Relaxed crystal structures

CaV2(PO4)2F2 (C2), relaxed in r2SCAN+U:
{"group": "C2", "cell": {"a": 6.667, "b": 8.416, "c": 7.24, "beta": 116.33}, "sites": [["Ca", "2a", 0, 0, 0], ["V", "4c", 0.0101, 0.3357, 0.263], ["P", "2a", 0, 0.6488, 0], ["P", "2b", 0, 0.0118, 0.5], ["O", "4c", 0.0776, 0.1146, 0.3655], ["O", "4c", 0.1103, 0.543, 0.8962], ["O", "4c", 0.1785, 0.7634, 0.1524], ["O", "4c", 0.188, 0.9053, 0.65], ["F", "2a", 0, 0.2573, 0], ["F", "2b", 0, 0.4301, 0.5]]}

CaV2(AsO4)2F2 (C2), relaxed in r2SCAN+U:
{"group": "C2", "cell": {"a": 6.833, "b": 8.686, "c": 7.362, "beta": 116.46}, "sites": [["Ca", "2a", 0, 0, 0], ["V", "4c", 0.0066, 0.331, 0.2591], ["As", "2a", 0, 0.6436, 0], ["As", "2b", 0, 0.0098, 0.5], ["O", "4c", 0.0801, 0.1157, 0.3501], ["O", "4c", 0.12, 0.5325, 0.8893], ["O", "4c", 0.1849, 0.7699, 0.1626], ["O", "4c", 0.1993, 0.898, 0.6678], ["F", "2a", 0, 0.2541, 0], ["F", "2b", 0, 0.414, 0.5]]}

CaAl2(PO4)2F2 (C2), relaxed in r2SCAN+U:
{"group": "C2", "cell": {"a": 6.469, "b": 8.222, "c": 6.851, "beta": 115.58}, "sites": [["Ca", "2a", 0, 0, 0], ["Al", "4c", 0.0135, 0.3345, 0.2627], ["P", "2a", 0, 0.6464, 0], ["P", "2b", 0, 0.011, 0.5], ["O", "4c", 0.0826, 0.119, 0.3612], ["O", "4c", 0.101, 0.5377, 0.8793], ["O", "4c", 0.1902, 0.7627, 0.1496], ["O", "4c", 0.1928, 0.9032, 0.6557], ["F", "2a", 0, 0.2668, 0], ["F", "2b", 0, 0.4073, 0.5]]}

MgV2(AsO4)2F2 (P1), relaxed in r2SCAN+U:
{"group": "P1", "cell": {"a": 5.347, "b": 5.389, "c": 7.461, "alpha": 105.61, "beta": 107.26, "gamma": 103.93}, "sites": [["Mg", "1a", 0, 0, 0], ["V", "1a", 0.5475, 0.8923, 0.208], ["V", "1a", 1.0324, 0.3784, 0.696], ["As", "1a", 0.4645, 0.4598, 0.448], ["As", "1a", 0.6138, 0.326, 0.9573], ["O", "1a", 0.3444, 0.519, 0.6325], ["O", "1a", 0.2609, 0.2123, 0.878], ["O", "1a", 0.3297, 0.1271, 0.2813], ["O", "1a", 0.3665, 0.6244, 0.2931], ["O", "1a", 0.7368, 0.6752, 0.0578], ["O", "1a", 0.749, 0.183, 0.124], ["O", "1a", 0.8118, 0.5675, 0.5766], ["O", "1a", 0.7413, 0.1979, 0.7854], ["F", "1a", 0.1964, 0.732, 0.9484], ["F", "1a", 0.8759, 1.0432, 0.4561]]}

SrV2(PO4)2F2 (P1), relaxed in r2SCAN+U:
{"group": "P1", "cell": {"a": 5.506, "b": 5.306, "c": 7.322, "alpha": 109.74, "beta": 103.36, "gamma": 103.96}, "sites": [["Sr", "1a", 0, 0, 0], ["V", "1a", 0.5152, 0.8234, 0.186], ["V", "1a", 1.0173, 0.3332, 0.6603], ["P", "1a", 0.4807, 0.4317, 0.4606], ["P", "1a", 0.552, 0.2411, 0.8916], ["O", "1a", 0.3221, 0.5163, 0.603], ["O", "1a", 0.2496, 0.1364, 0.7774], ["O", "1a", 0.3748, 0.1021, 0.3368], ["O", "1a", 0.413, 0.5474, 0.295], ["O", "1a", 0.6623, 0.5712, 0.0097], ["O", "1a", 0.5959, 0.1007, 0.0448], ["O", "1a", 0.7802, 0.5453, 0.5864], ["O", "1a", 0.719, 0.1537, 0.7549], ["F", "1a", 0.1616, 0.6183, 0.9567], ["F", "1a", 0.8786, 1.0318, 0.3817]]}

SrV2(AsO4)2F2 (P1), relaxed in r2SCAN+U:
{"group": "P1", "cell": {"a": 5.682, "b": 5.488, "c": 7.48, "alpha": 109.27, "beta": 104.35, "gamma": 104.45}, "sites": [["Sr", "1a", 0, 0, 0], ["V", "1a", 0.5271, 0.85, 0.2031], ["V", "1a", 0.0305, 0.3577, 0.6814], ["As", "1a", 0.4886, 0.447, 0.4716], ["As", "1a", 0.5703, 0.2753, 0.9165], ["O", "1a", 0.3265, 0.5417, 0.6264], ["O", "1a", 0.2441, 0.1577, 0.7962], ["O", "1a", 0.3651, 0.0959, 0.3356], ["O", "1a", 0.4052, 0.5569, 0.2862], ["O", "1a", 0.6911, 0.6253, 0.0411], ["O", "1a", 0.6359, 0.1312, 0.0828], ["O", "1a", 0.8106, 0.5738, 0.6128], ["O", "1a", 0.7439, 0.1766, 0.7698], ["F", "1a", 0.1863, 0.6521, 0.9657], ["F", "1a", 0.8759, 0.0534, 0.4145]]}
